Relaxed structures from a DFT study of interstitial Mn in GeSi3 (P-4m2)

They can include metastable forms and reference structures, such as a clean host or a free molecule. Learned potentials proposed many of the starting structures, and made any amorphous part.

A periodic cell (Ge12MnSi36, charge -1, atomic moments summing to 2.7 μB), relaxed in r2SCAN:
49
Lattice="-3.8855 -7.7711 -5.4926 3.8855 -7.7711 5.4926 -7.7711 3.8855 5.4926" pbc="T T T"
Si -1.987 -9.711 -2.779
Si -5.871 -5.825 -2.764
Si -1.963 -5.818 -2.767
Si -1.979 -11.655 -1.455
Si -5.888 -7.774 -1.441
Si -1.992 -7.77 -1.449
Si -5.883 -3.88 -1.436
Si -1.991 -3.883 -1.442
Ge -0.049 -15.479 0.032
Ge -0.037 -11.655 -0.044
Ge -3.936 -7.77 -0.036
Ge -0.045 -7.77 -0.042
Ge -7.849 -3.889 -0.046
Ge -3.931 -3.881 -0.022
Ge -0.049 -3.946 0.032
Si -7.821 -1.951 1.347
Si -0.033 -13.556 1.401
Si -3.937 -9.713 1.366
Si -0.057 -9.715 1.356
Si -0.037 -5.872 1.403
Si -7.828 -5.83 1.352
Si -3.94 -5.83 1.362
Si -3.947 -1.939 1.374
Si -0.063 -1.938 1.384
Si -5.892 -9.72 2.701
Si -1.992 -9.715 2.713
Si 1.892 -9.721 2.69
Si -5.884 -5.834 2.708
Si -2 -5.826 2.718
Si 1.922 -5.833 2.725
Si -5.894 -1.948 2.705
Si -2.001 -1.939 2.711
Si -5.9 -11.659 4.01
Si -5.875 -7.779 4.032
Si -1.987 -7.778 4.049
Si 1.903 -7.774 4.043
Si -5.879 -3.892 4.037
Si -1.997 -3.875 4.041
Si -5.895 -0.003 4.009
Mn -7.806 1.949 4.031
Ge -3.933 -7.779 5.449
Ge -0.043 -3.875 5.445
Ge -3.962 0 5.449
Ge -0.037 -7.776 5.461
Ge -3.935 -3.887 5.454
Si -3.94 -5.837 6.83
Si -0.025 -5.822 6.84
Si -3.94 -1.942 6.843
Si -1.963 -5.83 8.151

A periodic cell (Ge12MnSi36, charge +1, atomic moments summing to 3.6 μB), relaxed in r2SCAN:
49
Lattice="-3.8855 -7.7711 -5.4926 3.8855 -7.7711 5.4926 -7.7711 3.8855 5.4926" pbc="T T T"
Si -1.937 -9.686 -2.721
Si -5.817 -5.803 -2.717
Si -1.943 -5.806 -2.731
Si -1.959 -11.637 -1.393
Si -5.814 -7.737 -1.359
Si -1.963 -7.743 -1.388
Si -5.858 -3.862 -1.297
Si -1.917 -3.831 -1.331
Ge -3.883 -11.63 0.024
Ge -3.874 -7.751 0.045
Ge -7.765 -7.748 0.032
Ge -7.826 -3.86 0.063
Ge -3.877 -3.867 0.117
Si -0.002 -13.649 1.351
Si -3.875 -9.702 1.426
Si 0.022 -9.623 1.363
Si -7.765 -5.816 1.433
Si 0.006 -5.81 1.441
Si -7.765 -1.898 1.426
Si -3.875 -1.895 1.446
Si 0.001 -1.932 1.441
Si -3.874 -5.83 1.454
Mn 0.019 -11.645 2.761
Si -5.822 -9.681 2.768
Si -1.93 -9.687 2.775
Si -5.824 -5.803 2.775
Si -1.929 -5.802 2.786
Si -5.825 -1.908 2.777
Si -1.934 -1.904 2.787
Si -5.819 -11.632 4.076
Si -5.808 -7.743 4.105
Si -1.92 -7.747 4.122
Si 1.933 -7.748 4.101
Si -5.805 -3.858 4.097
Si -1.935 -3.853 4.112
Si -5.808 0.029 4.108
Ge -7.772 -7.755 5.476
Ge -3.872 -7.746 5.51
Ge 0.015 -7.745 5.529
Ge -3.876 -3.856 5.513
Ge -7.767 -3.803 5.464
Ge -7.726 0.015 5.538
Ge -7.76 3.836 5.465
Si -3.861 -5.802 6.892
Si 0.018 -5.796 6.907
Si -3.874 -1.922 6.911
Si -5.797 -5.782 8.239
Si -1.928 -5.811 8.255
Si -5.814 -1.921 8.256

A periodic cell (Ge12MnSi36, charge -3), relaxed in r2SCAN:
49
Lattice="-3.8855 -7.7711 -5.4926 3.8855 -7.7711 5.4926 -7.7711 3.8855 5.4926" pbc="T T T"
Si -1.94 -9.711 -2.681
Si -1.976 -5.782 -2.705
Si -5.766 -5.715 -2.719
Si -1.955 -11.672 -1.374
Si -5.774 -7.675 -1.417
Si -1.928 -7.74 -1.394
Si -1.864 -3.875 -1.374
Si -5.895 -3.806 -1.383
Ge -3.89 -11.631 0.047
Ge -0.007 -11.629 0.026
Ge -3.851 -7.752 0.027
Ge -7.717 -7.748 0.02
Ge -3.857 -3.842 -0.005
Ge -7.771 -3.88 0.083
Si 0.037 -13.601 1.385
Si -3.866 -9.686 1.444
Si -0.079 -9.655 1.364
Si -3.869 -5.783 1.39
Si 0.02 -5.826 1.44
Si -3.882 -1.907 1.395
Si 0.023 -1.893 1.434
Si -7.779 -5.833 1.461
Si -7.789 -1.92 1.462
Si 1.877 -9.766 2.747
Mn 0.029 -11.632 2.827
Si -5.821 -9.694 2.797
Si -1.916 -9.705 2.776
Si 1.955 -5.853 2.771
Si -5.798 -5.815 2.769
Si -1.929 -5.786 2.766
Si -5.803 -1.905 2.755
Si -1.935 -1.874 2.764
Si 1.893 -7.816 4.045
Si -5.835 -11.642 4.126
Si -5.819 -7.747 4.135
Si -1.938 -7.75 4.088
Si -5.807 -3.846 4.068
Si -1.931 -3.831 4.092
Si -5.793 0.024 4.114
Ge -3.857 -7.77 5.534
Ge -0.004 -7.72 5.513
Ge 3.832 -7.747 5.478
Ge -7.734 -3.852 5.494
Ge -3.879 -3.874 5.517
Ge -7.724 0.026 5.556
Si -3.918 -5.83 6.938
Si 0.028 -5.793 6.949
Si -3.868 -1.921 6.916
Si -1.941 -5.819 8.287

A periodic cell (Ge12MnSi36, charge -2, atomic moments summing to 2.2 μB), relaxed in r2SCAN:
49
Lattice="-3.8855 -7.7711 -5.4926 3.8855 -7.7711 5.4926 -7.7711 3.8855 5.4926" pbc="T T T"
Si -1.951 -9.693 -2.717
Si -5.795 -5.795 -2.705
Si -1.946 -5.8 -2.713
Si -1.957 -11.636 -1.407
Si -5.805 -7.727 -1.384
Si -1.948 -7.739 -1.402
Si -1.922 -3.857 -1.357
Si -5.843 -3.843 -1.359
Ge -3.869 -11.636 0.045
Ge -7.757 -7.75 0.025
Ge -3.864 -7.749 0.031
Ge 0.024 -3.861 0.049
Ge -7.775 -3.877 0.056
Ge -3.875 -3.844 0.075
Si 0.011 -13.593 1.382
Si -3.856 -9.688 1.431
Si -0.008 -9.669 1.389
Si -3.868 -5.805 1.43
Si 0 -5.82 1.427
Si -7.781 -1.912 1.432
Si -3.881 -1.895 1.444
Si -0.003 -1.905 1.43
Si -7.776 -5.825 1.45
Mn 0.019 -11.646 2.785
Si -5.809 -9.692 2.765
Si -1.916 -9.688 2.79
Si 1.938 -9.697 2.769
Si -5.807 -5.81 2.766
Si -1.926 -5.799 2.785
Si 1.944 -5.811 2.762
Si -5.821 -1.908 2.767
Si -1.935 -1.903 2.79
Si -5.824 -11.633 4.103
Si 1.92 -7.759 4.08
Si -5.809 -7.748 4.094
Si -1.928 -7.749 4.11
Si -5.808 -3.857 4.081
Si -1.926 -3.854 4.113
Si -5.818 0.031 4.106
Ge -3.869 -7.755 5.516
Ge 3.87 -7.758 5.488
Ge -7.763 -7.749 5.458
Ge 0.007 -7.733 5.529
Ge -7.758 -3.854 5.485
Ge -3.876 -3.868 5.52
Si -3.89 -5.814 6.918
Si 0.027 -5.801 6.935
Si -3.881 -1.921 6.921
Si -1.93 -5.804 8.26

A periodic cell (Ge12MnSi36, atomic moments summing to 3.1 μB), relaxed in r2SCAN:
49
Lattice="-3.8855 -7.7711 -5.4926 3.8855 -7.7711 5.4926 -7.7711 3.8855 5.4926" pbc="T T T"
Si -1.939 -9.691 -2.721
Si -5.818 -5.83 -2.711
Si -1.954 -5.8 -2.728
Si -1.951 -11.635 -1.384
Si -5.808 -7.752 -1.365
Si -1.966 -7.742 -1.403
Si -1.925 -3.833 -1.356
Si -5.833 -3.874 -1.34
Ge -3.883 -11.631 0.033
Ge 0 -11.638 0.02
Ge -3.87 -7.755 0.044
Ge -7.761 -7.747 0.027
Ge -7.791 -3.852 0.046
Ge 0.026 -3.864 0.036
Ge -3.866 -3.865 0.102
Si -0.015 -13.656 1.384
Si -3.871 -9.696 1.436
Si 0.009 -9.615 1.388
Si -7.765 -5.81 1.427
Si -3.875 -5.824 1.446
Si 0.003 -5.811 1.43
Si -7.768 -1.899 1.434
Si -3.869 -1.897 1.438
Si 0.003 -1.921 1.43
Mn 0.02 -11.648 2.762
Si -5.823 -9.679 2.771
Si -1.924 -9.678 2.783
Si -5.823 -5.807 2.774
Si -1.931 -5.804 2.784
Si 1.949 -5.802 2.767
Si -5.817 -1.906 2.772
Si -1.929 -1.912 2.785
Si -5.814 -11.631 4.081
Si -5.818 -7.741 4.117
Si -1.921 -7.746 4.119
Si 1.931 -7.747 4.09
Si -5.806 -3.855 4.096
Si -1.933 -3.859 4.109
Si -5.811 0.03 4.108
Ge -3.87 -7.743 5.517
Ge 0.015 -7.74 5.525
Ge -3.874 -3.86 5.517
Ge -7.773 -3.819 5.461
Si -3.871 -5.801 6.907
Si 0.019 -5.804 6.915
Si -3.879 -1.919 6.913
Si -5.812 -5.787 8.244
Si -1.927 -5.808 8.255
Ge -3.877 -3.909 10.956

A periodic cell (Ge24MnSi72, charge +1, atomic moments summing to 3.7 μB), relaxed in r2SCAN:
97
Lattice="7.7711 0 -10.9852 3.8855 11.6566 -5.4926 7.7711 3.8855 10.9852" pbc="T T T"
Si 9.715 7.786 -12.375
Si 13.598 11.635 -12.369
Si 9.718 11.658 -12.384
Ge 11.66 7.772 -10.982
Ge 11.656 11.652 -10.981
Si 7.781 5.835 -9.567
Si 11.66 5.843 -9.566
Si 7.789 9.716 -9.596
Si 11.662 9.717 -9.574
Si 15.54 13.601 -9.585
Si 7.743 1.919 -9.528
Si 9.717 1.929 -8.18
Si 9.72 5.826 -8.231
Si 9.717 9.706 -8.24
Si 13.606 9.707 -8.238
Si 13.599 13.596 -8.245
Si 5.829 3.895 -6.884
Si 9.719 3.898 -6.881
Si 5.835 7.761 -6.89
Si 9.717 7.774 -6.889
Si 13.604 7.77 -6.889
Si 5.806 11.584 -6.936
Si 9.723 11.661 -6.907
Si 13.597 11.657 -6.902
Ge 7.773 3.889 -5.493
Ge 11.663 3.886 -5.49
Ge 7.776 7.769 -5.494
Ge 11.661 7.771 -5.494
Ge 7.789 11.634 -5.499
Ge 11.66 11.655 -5.496
Ge 15.538 11.661 -5.505
Ge 19.389 15.494 -5.497
Si 3.893 1.948 -4.087
Si 7.776 1.948 -4.095
Si 3.899 5.836 -4.098
Si 7.777 5.834 -4.085
Si 11.659 5.834 -4.091
Si 3.887 9.698 -4.068
Si 7.765 9.708 -4.077
Si 11.654 9.718 -4.091
Si 15.528 9.722 -4.103
Si 11.673 13.603 -4.097
Si 15.546 13.6 -4.092
Si 5.835 1.94 -2.756
Si 5.835 5.832 -2.75
Si 13.601 5.821 -2.755
Si 13.597 9.71 -2.751
Si 17.481 9.773 -2.791
Si 1.952 1.941 -2.745
Si 9.721 5.826 -2.748
Si 5.829 9.703 -2.738
Si 9.716 9.71 -2.75
Si 9.758 13.597 -2.726
Si 13.61 13.593 -2.748
Si 17.48 13.601 -2.744
Si 1.97 3.966 -1.453
Si 5.852 3.885 -1.423
Si 9.716 3.884 -1.408
Si 13.582 3.881 -1.42
Si 5.831 7.768 -1.393
Si 9.716 7.771 -1.405
Si 13.595 7.763 -1.415
Si 9.71 11.647 -1.398
Si 13.599 11.652 -1.406
Mn 1.943 1.945 -0.002
Ge 3.927 3.921 -0.015
Ge 7.779 3.886 -0.003
Ge 11.653 3.882 -0.003
Ge 7.777 7.771 -0.001
Ge 11.659 7.771 -0.005
Ge 15.533 7.789 -0.013
Ge 11.659 11.646 -0.008
Ge 15.539 11.647 -0.006
Ge 7.773 11.651 0.005
Si 7.77 5.832 1.4
Si 11.645 5.832 1.394
Si 7.776 9.713 1.408
Si 11.659 9.713 1.403
Si 11.645 13.595 1.39
Si 3.918 1.964 1.458
Si 5.837 5.828 2.749
Si 9.709 5.824 2.743
Si 9.718 9.707 2.745
Si 13.599 9.705 2.743
Si 13.605 13.544 2.7
Si 9.711 13.587 2.739
Si 13.562 5.836 2.762
Si 5.834 3.895 4.1
Si 9.716 3.885 4.085
Si 9.717 7.768 4.088
Si 9.713 11.653 4.088
Ge 7.783 3.884 5.493
Ge 11.654 3.889 5.485
Ge 7.779 7.767 5.491
Ge 11.651 7.769 5.493
Ge 11.656 11.659 5.482
Si 7.774 5.83 6.9

A periodic cell (Ge24MnSi72, charge -1, atomic moments summing to 2.7 μB), relaxed in r2SCAN:
97
Lattice="7.7711 0 -10.9852 3.8855 11.6566 -5.4926 7.7711 3.8855 10.9852" pbc="T T T"
Si 9.717 9.716 -13.73
Si 9.733 7.772 -12.404
Si 9.726 11.66 -12.378
Si 13.604 11.657 -12.393
Ge 7.779 3.88 -10.991
Ge 11.66 7.773 -10.979
Ge 11.669 11.65 -10.983
Ge 7.78 11.655 -10.979
Si 7.777 1.955 -9.568
Si 7.782 5.829 -9.578
Si 11.655 5.832 -9.578
Si 7.774 9.652 -9.575
Si 11.66 9.723 -9.569
Si 15.541 13.603 -9.574
Si 5.833 1.933 -8.234
Si 9.721 1.945 -8.233
Si 5.838 5.833 -8.247
Si 9.719 5.824 -8.236
Si 9.726 9.69 -8.241
Si 13.602 9.71 -8.239
Mn 7.779 11.655 -8.221
Si 13.599 13.594 -8.239
Si 5.848 3.892 -6.911
Si 9.716 3.891 -6.889
Si 5.837 7.77 -6.893
Si 9.716 7.77 -6.896
Si 13.6 7.773 -6.899
Si 5.806 11.648 -6.87
Si 9.742 11.652 -6.868
Si 13.609 11.657 -6.896
Ge 7.775 3.873 -5.487
Ge 11.661 3.884 -5.488
Ge 3.891 7.777 -5.497
Ge 7.778 7.759 -5.494
Ge 11.657 7.764 -5.497
Ge 11.677 11.657 -5.474
Ge 15.553 11.652 -5.49
Ge 7.774 11.64 -5.426
Si 7.769 1.937 -4.08
Si 3.891 2.036 -4.122
Si 3.889 5.844 -4.084
Si 7.77 5.827 -4.082
Si 11.661 5.833 -4.08
Si 3.894 9.717 -4.075
Si 7.774 9.691 -4.069
Si 11.654 9.705 -4.081
Si 15.544 9.712 -4.084
Si 11.659 13.617 -4.077
Si 15.546 13.604 -4.082
Si 1.95 1.941 -2.755
Si 5.828 1.939 -2.755
Si 1.95 5.819 -2.752
Si 13.606 5.824 -2.751
Si 5.828 5.823 -2.744
Si 9.715 5.823 -2.747
Si 5.834 9.7 -2.739
Si 9.717 9.698 -2.739
Si 13.597 9.702 -2.749
Si 9.715 13.599 -2.743
Si 13.605 13.605 -2.743
Si 1.953 3.886 -1.408
Si 5.825 3.883 -1.411
Si 9.714 3.886 -1.405
Si 13.599 3.889 -1.411
Si 5.83 7.769 -1.397
Si 9.719 7.766 -1.394
Si 13.604 7.768 -1.403
Si 9.715 11.655 -1.407
Si 13.588 11.658 -1.417
Ge 3.89 3.883 -0.004
Ge 7.77 3.885 -0.009
Ge 11.657 3.881 -0.002
Ge 15.531 3.887 0.012
Ge 7.774 7.766 0.004
Ge 11.664 7.765 0.004
Ge 15.549 11.63 -0.04
Ge 7.773 11.657 -0.004
Ge 11.656 11.659 -0.001
Si 3.888 1.957 1.416
Si 7.773 5.829 1.411
Si 11.661 5.828 1.413
Si 7.769 9.72 1.406
Si 11.662 9.72 1.408
Si 11.66 13.606 1.413
Si 5.827 5.824 2.744
Si 9.715 5.817 2.747
Si 9.715 9.717 2.737
Si 9.716 13.596 2.742
Si 13.59 13.574 2.747
Si 5.83 3.89 4.092
Si 9.715 3.889 4.105
Si 9.698 7.777 4.072
Si 9.72 11.661 4.087
Ge 11.661 7.818 5.442
Ge 7.768 3.882 5.496
Ge 7.77 7.762 5.492
Si 7.782 5.825 6.906

A periodic cell (Ge24MnSi72, atomic moments summing to 3.2 μB), relaxed in r2SCAN:
97
Lattice="7.7711 0 -10.9852 3.8855 11.6566 -5.4926 7.7711 3.8855 10.9852" pbc="T T T"
Si 9.712 9.719 -13.728
Si 9.708 7.793 -12.372
Si 13.602 11.639 -12.382
Si 9.723 11.666 -12.388
Ge 11.658 7.762 -10.983
Ge 11.662 11.645 -10.987
Si 7.776 5.822 -9.572
Si 11.652 5.822 -9.577
Si 7.777 9.723 -9.585
Si 11.66 9.711 -9.575
Si 15.543 13.598 -9.585
Si 7.73 1.911 -9.535
Si 9.711 1.917 -8.218
Si 9.715 5.813 -8.235
Si 9.716 9.698 -8.243
Si 13.603 9.707 -8.241
Si 13.6 13.596 -8.247
Si 5.822 3.905 -6.886
Si 9.714 3.878 -6.894
Si 5.835 7.779 -6.894
Si 9.716 7.764 -6.893
Si 13.6 7.772 -6.896
Si 5.838 11.642 -6.887
Si 9.729 11.649 -6.908
Si 13.601 11.658 -6.904
Ge 3.881 3.881 -5.485
Ge 7.772 3.878 -5.496
Ge 11.659 3.88 -5.498
Ge 7.776 7.76 -5.494
Ge 11.66 7.768 -5.495
Ge 7.82 11.594 -5.481
Ge 11.662 11.653 -5.501
Ge 15.542 11.66 -5.505
Ge 19.388 15.49 -5.473
Si 3.891 1.946 -4.085
Si 7.773 1.939 -4.093
Si 3.893 5.838 -4.092
Si 7.776 5.823 -4.084
Si 11.659 5.829 -4.091
Si 3.891 9.693 -4.06
Si 7.776 9.689 -4.065
Si 11.657 9.717 -4.09
Si 15.531 9.725 -4.1
Si 11.669 13.6 -4.094
Si 15.547 13.602 -4.091
Si 5.832 1.928 -2.756
Si 13.603 5.817 -2.754
Si 17.48 9.776 -2.781
Si 5.833 5.819 -2.746
Si 9.721 5.826 -2.748
Si 5.835 9.694 -2.735
Si 9.722 9.705 -2.742
Si 13.597 9.708 -2.75
Si 9.744 13.606 -2.735
Si 13.61 13.591 -2.746
Si 1.955 3.961 -1.488
Si 5.834 3.872 -1.416
Si 9.714 3.886 -1.41
Si 13.593 3.882 -1.411
Si 5.832 7.76 -1.394
Si 9.723 7.77 -1.4
Si 13.604 7.762 -1.415
Si 9.713 11.655 -1.401
Si 13.6 11.652 -1.403
Mn 1.937 1.956 -0.012
Ge 3.89 3.89 -0.025
Ge 7.773 3.881 -0.005
Ge 11.655 3.885 -0.005
Ge 7.779 7.766 0.002
Ge 11.667 7.768 -0.003
Ge 15.552 7.771 -0.02
Ge 7.773 11.647 0
Ge 15.536 11.648 0.007
Ge 11.66 11.657 -0.002
Si 3.919 1.908 1.434
Si 7.769 5.826 1.403
Si 11.65 5.834 1.4
Si 7.776 9.712 1.41
Si 11.659 9.716 1.402
Si 11.655 13.608 1.403
Si 5.829 5.827 2.743
Si 9.709 5.821 2.743
Si 9.719 9.703 2.746
Si 13.6 9.717 2.743
Si 9.714 13.591 2.74
Si 13.602 13.596 2.737
Si 13.569 5.844 2.763
Si 5.835 3.898 4.097
Si 9.716 3.885 4.088
Si 9.717 7.767 4.091
Si 9.715 11.654 4.086
Ge 7.78 3.888 5.495
Ge 11.661 3.889 5.484
Ge 7.772 7.769 5.488
Ge 11.659 11.658 5.483
Si 7.774 5.837 6.901
Si 9.721 5.848 8.224

A periodic cell (Ge24MnSi72, charge +1, atomic moments summing to 3.6 μB), relaxed in r2SCAN:
97
Lattice="7.7711 0 -10.9852 3.8855 11.6566 -5.4926 7.7711 3.8855 10.9852" pbc="T T T"
Si 9.721 7.786 -12.376
Si 13.602 11.638 -12.374
Si 9.718 11.652 -12.38
Ge 11.666 7.771 -10.98
Ge 11.66 11.651 -10.979
Si 7.779 5.828 -9.57
Si 11.659 5.84 -9.563
Si 7.789 9.71 -9.597
Si 11.66 9.711 -9.576
Si 15.541 13.596 -9.586
Si 7.75 1.926 -9.529
Si 9.716 1.944 -8.171
Si 9.716 5.832 -8.23
Si 9.717 9.708 -8.238
Si 13.604 9.713 -8.238
Si 5.837 3.89 -6.889
Si 9.718 3.905 -6.877
Si 5.834 7.755 -6.887
Si 9.72 7.774 -6.89
Si 13.603 7.772 -6.895
Si 5.815 11.578 -6.94
Si 9.725 11.662 -6.913
Si 13.597 11.657 -6.902
Ge 7.775 3.889 -5.483
Ge 11.662 3.887 -5.484
Ge 7.778 7.774 -5.491
Ge 11.663 7.77 -5.493
Ge 7.792 11.634 -5.502
Ge 11.658 11.652 -5.495
Ge 15.538 11.659 -5.499
Ge 19.392 15.504 -5.505
Si 3.89 1.942 -4.085
Si 7.78 1.94 -4.093
Si 3.902 5.828 -4.107
Si 7.774 5.833 -4.087
Si 11.655 5.831 -4.091
Si 3.889 9.7 -4.076
Si 7.766 9.707 -4.077
Si 11.658 9.71 -4.093
Si 15.531 9.712 -4.106
Si 11.671 13.598 -4.106
Si 15.543 13.595 -4.092
Si 5.836 1.945 -2.757
Si 13.599 5.828 -2.755
Si 17.487 9.777 -2.793
Si 1.945 1.945 -2.739
Si 9.717 1.944 -2.747
Si 5.833 5.834 -2.749
Si 9.716 5.83 -2.746
Si 5.828 9.707 -2.737
Si 9.719 9.711 -2.749
Si 13.6 9.719 -2.75
Si 9.757 13.597 -2.728
Si 13.603 13.598 -2.748
Si 17.481 13.603 -2.746
Si 1.963 3.971 -1.451
Si 5.847 3.884 -1.421
Si 9.715 3.886 -1.408
Si 13.582 3.884 -1.425
Si 5.836 7.766 -1.396
Si 9.718 7.77 -1.405
Si 13.591 7.767 -1.421
Si 9.709 11.645 -1.401
Si 13.6 11.657 -1.405
Mn 1.944 1.946 0
Ge 3.921 3.924 -0.009
Ge 7.777 3.892 -0.001
Ge 11.655 3.878 -0.003
Ge 7.779 7.772 0.003
Ge 11.66 7.772 0
Ge 15.527 7.793 -0.016
Ge 15.542 11.647 -0.004
Ge 7.773 11.65 0.008
Ge 11.656 11.651 -0.006
Si 7.774 5.831 1.402
Si 11.647 5.823 1.391
Si 7.775 9.709 1.408
Si 11.656 9.712 1.401
Si 11.646 13.595 1.39
Si 3.912 1.956 1.46
Si 5.838 5.832 2.75
Si 9.714 5.827 2.746
Si 9.716 9.71 2.747
Si 13.597 9.707 2.743
Si 13.605 13.54 2.703
Si 9.711 13.591 2.74
Si 13.565 5.829 2.764
Si 5.828 3.893 4.093
Si 9.716 3.884 4.085
Si 9.715 7.768 4.087
Si 9.711 11.653 4.086
Ge 7.777 3.884 5.488
Ge 11.653 3.888 5.491
Ge 7.776 7.764 5.49
Ge 11.656 7.764 5.488
Ge 11.654 11.66 5.485
Si 7.771 5.823 6.898

A periodic cell (Ge24MnSi72, atomic moments summing to 3.1 μB), relaxed in r2SCAN:
97
Lattice="7.7711 0 -10.9852 3.8855 11.6566 -5.4926 7.7711 3.8855 10.9852" pbc="T T T"
Si 9.716 9.722 -13.727
Si 9.713 7.793 -12.372
Si 13.6 11.642 -12.391
Si 9.721 11.663 -12.387
Ge 7.785 3.888 -11.001
Ge 7.768 7.762 -10.977
Ge 11.665 7.756 -10.982
Ge 11.663 11.645 -10.985
Ge 7.777 11.657 -10.984
Si 7.779 5.817 -9.576
Si 11.651 5.817 -9.572
Si 7.779 9.713 -9.582
Si 11.662 9.7 -9.586
Si 15.538 13.594 -9.59
Si 7.743 1.907 -9.541
Si 9.712 1.939 -8.208
Si 5.831 5.836 -8.24
Si 9.714 5.822 -8.231
Si 9.724 9.703 -8.244
Si 13.602 9.713 -8.242
Si 5.833 3.902 -6.888
Si 9.715 3.886 -6.891
Si 5.839 7.778 -6.892
Si 9.715 7.767 -6.893
Si 13.6 7.772 -6.9
Si 5.833 11.634 -6.884
Si 9.735 11.649 -6.912
Si 13.606 11.658 -6.903
Ge 3.886 3.877 -5.491
Ge 7.776 3.881 -5.489
Ge 11.657 3.886 -5.492
Ge 3.895 7.77 -5.496
Ge 7.777 7.763 -5.485
Ge 11.66 7.767 -5.495
Ge 7.827 11.606 -5.489
Ge 11.666 11.65 -5.498
Ge 15.544 11.661 -5.498
Ge 19.376 15.499 -5.484
Si 3.887 1.939 -4.083
Si 7.774 1.933 -4.096
Si 3.895 5.824 -4.101
Si 7.772 5.819 -4.087
Si 11.658 5.826 -4.09
Si 3.891 9.695 -4.075
Si 7.771 9.693 -4.072
Si 11.658 9.708 -4.093
Si 15.535 9.715 -4.104
Si 11.665 13.597 -4.103
Si 15.547 13.598 -4.089
Si 5.834 1.934 -2.755
Si 9.713 1.943 -2.751
Si 13.602 5.825 -2.751
Si 17.485 9.779 -2.779
Si 1.946 1.969 -2.746
Si 5.83 5.821 -2.748
Si 9.716 5.825 -2.747
Si 5.83 9.696 -2.735
Si 9.72 9.705 -2.743
Si 13.6 9.714 -2.749
Si 9.737 13.604 -2.739
Si 13.603 13.597 -2.748
Si 1.955 3.963 -1.478
Si 5.825 3.873 -1.415
Si 9.709 3.884 -1.406
Si 13.584 3.881 -1.419
Si 5.835 7.756 -1.398
Si 9.724 7.765 -1.4
Si 13.609 7.764 -1.412
Si 9.709 11.652 -1.405
Si 13.602 11.655 -1.403
Mn 1.938 1.955 -0.011
Ge 3.884 3.894 -0.014
Ge 7.765 3.888 -0.005
Ge 11.652 3.88 -0.004
Ge 7.779 7.769 0.003
Ge 11.669 7.771 0.001
Ge 7.768 11.649 -0.001
Ge 11.657 11.656 -0.004
Si 3.908 1.906 1.432
Si 7.772 5.826 1.402
Si 11.65 5.824 1.395
Si 7.776 9.709 1.405
Si 11.66 9.714 1.403
Si 11.652 13.601 1.399
Si 5.831 5.828 2.745
Si 9.713 5.826 2.748
Si 9.718 9.712 2.749
Si 9.708 13.593 2.738
Si 13.601 13.598 2.737
Si 13.574 5.843 2.76
Si 5.828 3.891 4.092
Si 9.72 3.883 4.09
Si 9.715 7.769 4.092
Si 9.72 11.657 4.09
Ge 7.775 3.888 5.492
Ge 7.77 7.763 5.491
Si 7.777 5.826 6.901

A periodic cell (Ge24MnSi72, charge +2, atomic moments summing to 4.3 μB), relaxed in r2SCAN:
97
Lattice="7.7711 0 -10.9852 3.8855 11.6566 -5.4926 7.7711 3.8855 10.9852" pbc="T T T"
Si 9.719 7.789 -12.376
Si 9.717 11.641 -12.375
Si 13.603 11.64 -12.38
Ge 11.665 7.774 -10.985
Ge 11.66 11.657 -10.98
Si 7.775 5.847 -9.566
Si 11.655 5.849 -9.561
Si 7.79 9.715 -9.596
Si 11.662 9.713 -9.58
Si 15.541 13.6 -9.58
Si 7.698 1.943 -9.524
Si 9.715 1.944 -8.203
Si 9.714 5.837 -8.231
Si 9.719 9.711 -8.24
Si 13.603 9.714 -8.239
Si 5.834 11.579 -6.95
Si 5.831 3.9 -6.884
Si 9.716 3.903 -6.888
Si 5.832 7.754 -6.883
Si 9.721 7.777 -6.89
Si 13.6 7.773 -6.898
Si 9.738 11.664 -6.914
Si 13.6 11.656 -6.902
Ge 7.773 3.883 -5.488
Ge 11.659 3.883 -5.486
Ge 7.778 7.768 -5.494
Ge 11.663 7.772 -5.494
Ge 7.813 11.618 -5.49
Ge 11.666 11.651 -5.492
Ge 15.539 11.66 -5.499
Ge 19.39 15.506 -5.496
Si 3.903 1.945 -4.095
Si 7.785 1.942 -4.091
Si 3.905 5.829 -4.105
Si 7.776 5.827 -4.09
Si 11.646 5.831 -4.097
Si 3.891 9.696 -4.072
Si 7.771 9.692 -4.069
Si 11.659 9.71 -4.093
Si 15.527 9.714 -4.106
Si 11.673 13.6 -4.109
Si 15.537 13.595 -4.094
Si 5.84 1.945 -2.757
Si 13.59 5.829 -2.758
Si 17.486 9.786 -2.799
Si 17.475 13.603 -2.752
Si 9.719 1.944 -2.743
Si 5.833 5.835 -2.749
Si 9.714 5.83 -2.746
Si 5.83 9.706 -2.738
Si 9.725 9.71 -2.746
Si 13.599 9.722 -2.749
Si 9.785 13.6 -2.699
Si 13.601 13.601 -2.748
Si 1.947 3.969 -1.458
Si 5.852 3.883 -1.422
Si 9.714 3.887 -1.409
Si 13.576 3.891 -1.422
Si 5.837 7.766 -1.396
Si 9.712 7.769 -1.405
Si 13.575 7.769 -1.424
Si 9.713 11.64 -1.393
Si 13.597 11.66 -1.407
Mn 1.933 1.948 -0.017
Ge 3.927 3.925 0.002
Ge 7.779 3.895 0.001
Ge 11.65 3.88 0.001
Ge 7.777 7.773 0.002
Ge 11.65 7.775 0.001
Ge 15.502 7.808 -0.003
Ge 7.774 11.66 0.008
Ge 11.661 11.652 -0.002
Ge 15.537 11.656 -0.009
Si 7.774 5.833 1.4
Si 11.638 5.827 1.388
Si 7.768 9.713 1.401
Si 11.65 9.714 1.4
Si 11.64 13.598 1.391
Si 3.959 1.943 1.456
Si 5.839 5.833 2.746
Si 9.71 5.83 2.747
Si 9.71 9.715 2.742
Si 13.589 9.711 2.74
Si 13.601 13.53 2.696
Si 9.712 13.594 2.747
Si 13.529 5.827 2.793
Si 5.827 3.904 4.1
Si 9.714 3.887 4.082
Si 9.711 7.774 4.082
Si 9.708 11.653 4.086
Ge 7.78 3.884 5.489
Ge 11.648 3.889 5.488
Ge 7.774 7.771 5.485
Ge 11.647 7.772 5.486
Ge 11.649 11.661 5.483
Si 7.754 5.829 6.886
Si 9.713 5.83 8.204
